Relaxed surfaces of Ni2GeSi (Pmn21)

Miller indices refer to the conventional cell with roughly a = 3.4 Å, b = 5.2 Å, c = 5.7 Å. A slab's termination, or an adsorbate's site, needn't be the most stable one. Unless it was free, the lattice is the bulk crystal's, which may come from another functional.

A (111) slab (8 Ge, 16 Ni and 8 Si atoms), relaxed in RPBE with the first 14 atoms held:
32
Lattice="6.3689 0 0 1.8345 6.4578 0 0 0 23.5077" pbc="T T F"
Ni 4.781 1.292 9.819
Si 8.017 5.936 9.91
Ge 2.409 0.513 10.008
Ni 5.758 5.137 10.169
Ge 3.908 3.577 10.339
Ni 1.536 3.894 11.075
Ni 0.559 1.315 11.357
Si 4.669 1.589 12.151
Ni 2.947 0.004 12.4
Si 6.183 4.648 12.491
Ge 2.409 5.682 12.588
Ni 3.924 3.848 12.749
Ge 2.073 2.288 12.919
Ni 6.07 2.606 13.655
Ge 4.134 1.586 7.315
Si 1.579 4.108 7.257
Si 1.558 0.724 7.412
Ni 6.405 2.413 7.409
Ge 5.51 4.807 7.564
Ni 7.536 6.316 7.668
Ni 3.312 5.117 8.483
Ni 2.397 2.57 8.785
Si 6.463 2.908 9.608
Ni 5.147 0.013 13.905
Si 2.818 0.415 14.703
Ni 2.923 5.273 14.883
Si 4.414 3.539 15.112
Ni 2.219 2.65 15.199
Ge 7.07 4.431 15.361
Ge 0.402 1.029 15.664
Ni 4.464 1.431 15.861
Ni 5.174 5.356 16.231

A (111) slab (8 Ge, 16 Ni and 8 Si atoms), relaxed in RPBE with the first 16 atoms held:
32
Lattice="6.3689 0 0 1.8345 6.4578 0 0 0 23.5077" pbc="T T F"
Si 1.579 4.108 6.007
Ge 4.134 1.586 6.065
Si 1.558 0.724 6.162
Ni 6.405 2.413 6.159
Ge 5.51 4.807 6.314
Ni 7.536 6.316 6.418
Ni 3.312 5.117 7.233
Ni 2.397 2.57 7.535
Si 6.463 2.908 8.358
Ni 4.781 1.292 8.569
Si 8.017 5.936 8.66
Ge 2.409 0.513 8.758
Ni 5.758 5.137 8.919
Ge 3.908 3.577 9.089
Ni 1.536 3.894 9.825
Ni 0.559 1.315 10.107
Si 4.722 1.641 10.943
Ni 2.994 0.045 11.134
Si 6.228 4.676 11.317
Ge 2.454 5.69 11.314
Ni 3.974 3.861 11.516
Ge 2.063 2.336 11.617
Ni 6.11 2.661 12.517
Ni 5.204 0.056 12.652
Si 2.86 0.476 13.425
Ni 2.963 5.332 13.619
Ni 2.252 2.706 13.906
Si 4.433 3.605 13.908
Ge 7.117 4.5 14.148
Ge 0.459 1.067 14.438
Ni 4.506 1.478 14.596
Ni 5.206 5.439 14.983

A (111) slab (8 Ge, 16 Ni and 8 Si atoms), relaxed in RPBE with the first 16 atoms held:
32
Lattice="6.3689 0 0 1.8345 6.4578 0 0 0 23.5077" pbc="T T F"
Ni 5.174 5.356 6.027
Ni 4.464 1.431 6.397
Ge 0.402 1.029 6.594
Ge 7.07 4.431 6.897
Ni 2.219 2.65 7.058
Si 4.414 3.539 7.146
Ni 2.923 5.273 7.375
Si 2.818 0.415 7.555
Ni 5.147 0.013 8.353
Ni 6.07 2.606 8.603
Ge 2.073 2.288 9.338
Ni 3.924 3.848 9.508
Ge 2.409 5.682 9.669
Si 6.183 4.648 9.767
Ni 2.947 0.004 9.858
Si 4.669 1.589 10.107
Ni 0.557 1.3 10.917
Ni 1.528 3.866 11.165
Ge 3.897 3.528 11.946
Ni 5.77 5.093 12.114
Ge 2.374 0.415 12.276
Si 7.984 5.917 12.314
Ni 4.727 1.252 12.445
Si 6.435 2.868 12.64
Ni 2.341 2.505 13.45
Ni 3.24 5.054 13.773
Ni 7.446 6.24 14.556
Ge 5.427 4.727 14.719
Ni 6.322 2.335 14.832
Si 1.476 0.66 14.852
Ge 4.047 1.502 14.941
Si 1.492 4.035 14.96

A (111) slab with H added as an adsorbate (8 Ge, 1 H, 16 Ni and 8 Si atoms), relaxed in RPBE with the first 16 atoms held:
33
Lattice="6.3689 0 0 1.8345 6.4578 0 0 0 23.5077" pbc="T T F"
Ni 5.174 5.356 6.027
Ni 4.464 1.431 6.397
Ge 0.402 1.029 6.594
Ge 7.07 4.431 6.897
Ni 2.219 2.65 7.058
Si 4.414 3.539 7.146
Ni 2.923 5.273 7.375
Si 2.818 0.415 7.555
Ni 5.147 0.013 8.353
Ni 6.07 2.606 8.603
Ge 2.073 2.288 9.338
Ni 3.924 3.848 9.508
Ge 2.409 5.682 9.669
Si 6.183 4.648 9.767
Ni 2.947 0.004 9.858
Si 4.669 1.589 10.107
Ni 0.561 1.296 10.902
Ni 1.529 3.864 11.153
Ge 3.88 3.517 11.949
Ni 5.755 5.092 12.11
Ge 2.39 0.446 12.287
Si 7.997 5.899 12.33
Ni 4.753 1.254 12.455
Si 6.454 2.87 12.619
Ni 2.351 2.525 13.517
Ni 3.322 5.07 13.768
Ni 7.513 6.247 14.555
Ge 5.56 4.706 14.686
Si 1.519 0.662 14.832
Ni 6.372 2.352 14.788
Ge 4.111 1.52 14.951
Si 1.679 4.052 15.163
H 2.002 3.876 16.628

A (111) slab with H added as an adsorbate (8 Ge, 1 H, 16 Ni and 8 Si atoms), relaxed in RPBE with the first 16 atoms held:
33
Lattice="6.3689 0 0 1.8345 6.4578 0 0 0 23.5077" pbc="T T F"
Si 1.579 4.108 6.007
Ge 4.134 1.586 6.065
Si 1.558 0.724 6.162
Ni 6.405 2.413 6.159
Ge 5.51 4.807 6.314
Ni 7.536 6.316 6.418
Ni 3.312 5.117 7.233
Ni 2.397 2.57 7.535
Si 6.463 2.908 8.358
Ni 4.781 1.292 8.569
Si 8.017 5.936 8.66
Ge 2.409 0.513 8.758
Ni 5.758 5.137 8.919
Ge 3.908 3.577 9.089
Ni 1.536 3.894 9.825
Ni 0.559 1.315 10.107
Si 4.726 1.676 10.932
Ni 3.021 0.055 11.129
Si 6.248 4.676 11.33
Ge 2.491 5.677 11.283
Ni 4.006 3.877 11.53
Ge 2.064 2.355 11.611
Ni 5.266 0.095 12.589
Ni 6.106 2.655 12.559
Si 2.932 0.543 13.4
Ni 3.047 5.385 13.6
Ni 2.315 2.769 13.882
Si 4.496 3.658 13.976
Ge 7.151 4.545 14.072
Ge 0.511 1.104 14.435
Ni 4.557 1.477 14.677
Ni 5.304 5.589 15.025
H 4.235 0.356 15.848

A (111) slab with S added as an adsorbate (8 Ge, 16 Ni, 1 S and 8 Si atoms), relaxed in RPBE with the first 16 atoms held:
33
Lattice="6.3689 0 0 1.8345 6.4578 0 0 0 23.5077" pbc="T T F"
Si 1.579 4.108 6.007
Ge 4.134 1.586 6.065
Si 1.558 0.724 6.162
Ni 6.405 2.413 6.159
Ge 5.51 4.807 6.314
Ni 7.536 6.316 6.418
Ni 3.312 5.117 7.233
Ni 2.397 2.57 7.535
Si 6.463 2.908 8.358
Ni 4.781 1.292 8.569
Si 8.017 5.936 8.66
Ge 2.409 0.513 8.758
Ni 5.758 5.137 8.919
Ge 3.908 3.577 9.089
Ni 1.536 3.894 9.825
Ni 0.559 1.315 10.107
Si 4.709 1.665 10.936
Ni 3.015 0.033 11.048
Si 6.234 4.653 11.323
Ge 2.458 5.685 11.29
Ni 3.978 3.88 11.519
Ge 2.038 2.368 11.68
Ni 5.189 0.066 12.595
Ni 6.061 2.643 12.59
Si 2.873 0.443 13.276
Ni 2.925 5.337 13.625
Si 4.456 3.719 13.945
Ni 2.199 2.65 14.064
Ge 7.035 4.517 14.134
Ge 0.394 1.012 14.423
Ni 4.489 1.554 14.574
Ni 5.137 5.667 15.07
S 2.92 1.292 15.996

A (111) slab with S added as an adsorbate (8 Ge, 16 Ni, 1 S and 8 Si atoms), relaxed in RPBE with the first 16 atoms held:
33
Lattice="6.3689 0 0 1.8345 6.4578 0 0 0 23.5077" pbc="T T F"
Si 1.579 4.108 6.007
Ge 4.134 1.586 6.065
Si 1.558 0.724 6.162
Ni 6.405 2.413 6.159
Ge 5.51 4.807 6.314
Ni 7.536 6.316 6.418
Ni 3.312 5.117 7.233
Ni 2.397 2.57 7.535
Si 6.463 2.908 8.358
Ni 4.781 1.292 8.569
Si 8.017 5.936 8.66
Ge 2.409 0.513 8.758
Ni 5.758 5.137 8.919
Ge 3.908 3.577 9.089
Ni 1.536 3.894 9.825
Ni 0.559 1.315 10.107
Si 4.711 1.655 10.926
Ni 3.006 0.048 11.135
Si 6.216 4.664 11.303
Ge 2.467 5.69 11.31
Ni 3.973 3.869 11.504
Ge 2.063 2.339 11.633
Ni 6.086 2.646 12.501
Ni 5.207 0.082 12.65
Si 2.868 0.464 13.418
Ni 3.006 5.325 13.635
Si 4.405 3.535 13.92
Ni 2.211 2.662 13.95
Ge 7.121 4.486 14.045
Ge 0.378 1.045 14.421
Ni 4.384 1.421 14.816
Ni 5.231 5.427 15.033
S 6.773 6.326 16.258
